Relaxed crystal structures

TlInSe2 (I4/mcm), relaxed in PBE:
{"group": "I4/mcm", "cell": {"a": 8.275, "c": 6.968}, "sites": [["Tl", "4a", 0, 0, 0.25], ["In", "4b", 0, 0.5, 0.25], ["Se", "8h", 0.1706, 0.6706, 0]]}

Cs2TlIn2 (I4/mmm), relaxed in PBE:
{"group": "I4/mmm", "cell": {"a": 7.119, "c": 16.877}, "sites": [["Cs", "4d", 0, 0.5, 0.25], ["Cs", "4e", 0, 0, 0.3894], ["Tl", "4e", 0, 0, 0.1458], ["In", "8i", 0.2942, 0, 0]]}

Cs4TlIn2 (I4/m), no spin, relaxed in PBE:
{"group": "I4/m", "cell": {"a": 10.695, "c": 14.954}, "sites": [["Cs", "8f", 0.25, 0.25, 0.25], ["Cs", "8h", 0.1927, 0.4494, 0], ["In", "8h", 0.1907, 0.073, 0], ["Tl", "4e", 0, 0, 0.1617]]}

Cs3Tl2In (I4/mmm), relaxed in PBE:
{"group": "I4/mmm", "cell": {"a": 12.127, "c": 8.532}, "sites": [["Cs", "4d", 0, 0.5, 0.25], ["Cs", "8h", 0.3139, 0.3139, 0], ["Tl", "8i", 0.2107, 0, 0], ["In", "4e", 0, 0, 0.2029]]}

Cs3Tl2In (C2/m), relaxed in PBE:
{"group": "C2/m", "cell": {"a": 9.001, "b": 16.651, "c": 9.537, "beta": 121.1}, "sites": [["Cs", "4g", 0, 0.3167, 0], ["Cs", "4h", 0, 0.2952, 0.5], ["Cs", "4i", 0.2622, 0, 0.6246], ["Tl", "8j", 0.0107, 0.1072, 0.1915], ["In", "4i", 0.2322, 0, 0.1058]]}

Cs8Tl3In3 (R3), relaxed in PBE:
{"group": "R3", "cell": {"a": 10.213, "c": 33.995}, "sites": [["Cs", "3a", 0, 0, 0.1499], ["Cs", "3a", 0, 0, 0.8717], ["Cs", "9b", 0.4257, 0.4336, 0.0782], ["Cs", "9b", 0.5719, 0.5643, 0.943], ["Tl", "9b", 0.1913, 0.0047, 0.0494], ["In", "9b", 0.8194, 0.9955, 0.9744]]}

Cs7Tl5In2 (Cm), relaxed in PBE:
{"group": "Cm", "cell": {"a": 9.109, "b": 18.963, "c": 9.247, "beta": 92.79}, "sites": [["Cs", "2a", 0.664, 0, 0.389], ["Cs", "4b", 0.1383, 0.1149, 0.2447], ["Cs", "4b", 0.8027, 0.207, 0.5899], ["Cs", "4b", 0.0933, 0.3558, -0.0397], ["Tl", "2a", -0.0737, 0, -0.0595], ["Tl", "4b", 0.1178, 0.1425, -0.173], ["Tl", "4b", 1.3615, 0.0842, 0.6107], ["In", "2a", 0.2808, 0, -0.0959], ["In", "2a", 1.0456, 0, 0.6269]]}

Cs3TlIn2 (C2/m), relaxed in PBE:
{"group": "C2/m", "cell": {"a": 8.931, "b": 16.658, "c": 9.53, "beta": 120.6}, "sites": [["Cs", "4g", 0, 0.315, 0], ["Cs", "4h", 0, 0.2902, 0.5], ["Cs", "4i", 0.2598, 0, 0.623], ["In", "8j", 0.0143, 0.1033, 0.1866], ["Tl", "4i", 0.2449, 0, 0.1057]]}

Cs3Tl2In (I4/mmm), relaxed in PBE:
{"group": "I4/mmm", "cell": {"a": 12.083, "c": 9.959}, "sites": [["Cs", "4d", 0, 0.5, 0.25], ["Cs", "8f", 0.25, 0.25, 0.25], ["Tl", "8i", 0.2076, 0, 0], ["In", "4e", 0, 0, 0.1845]]}
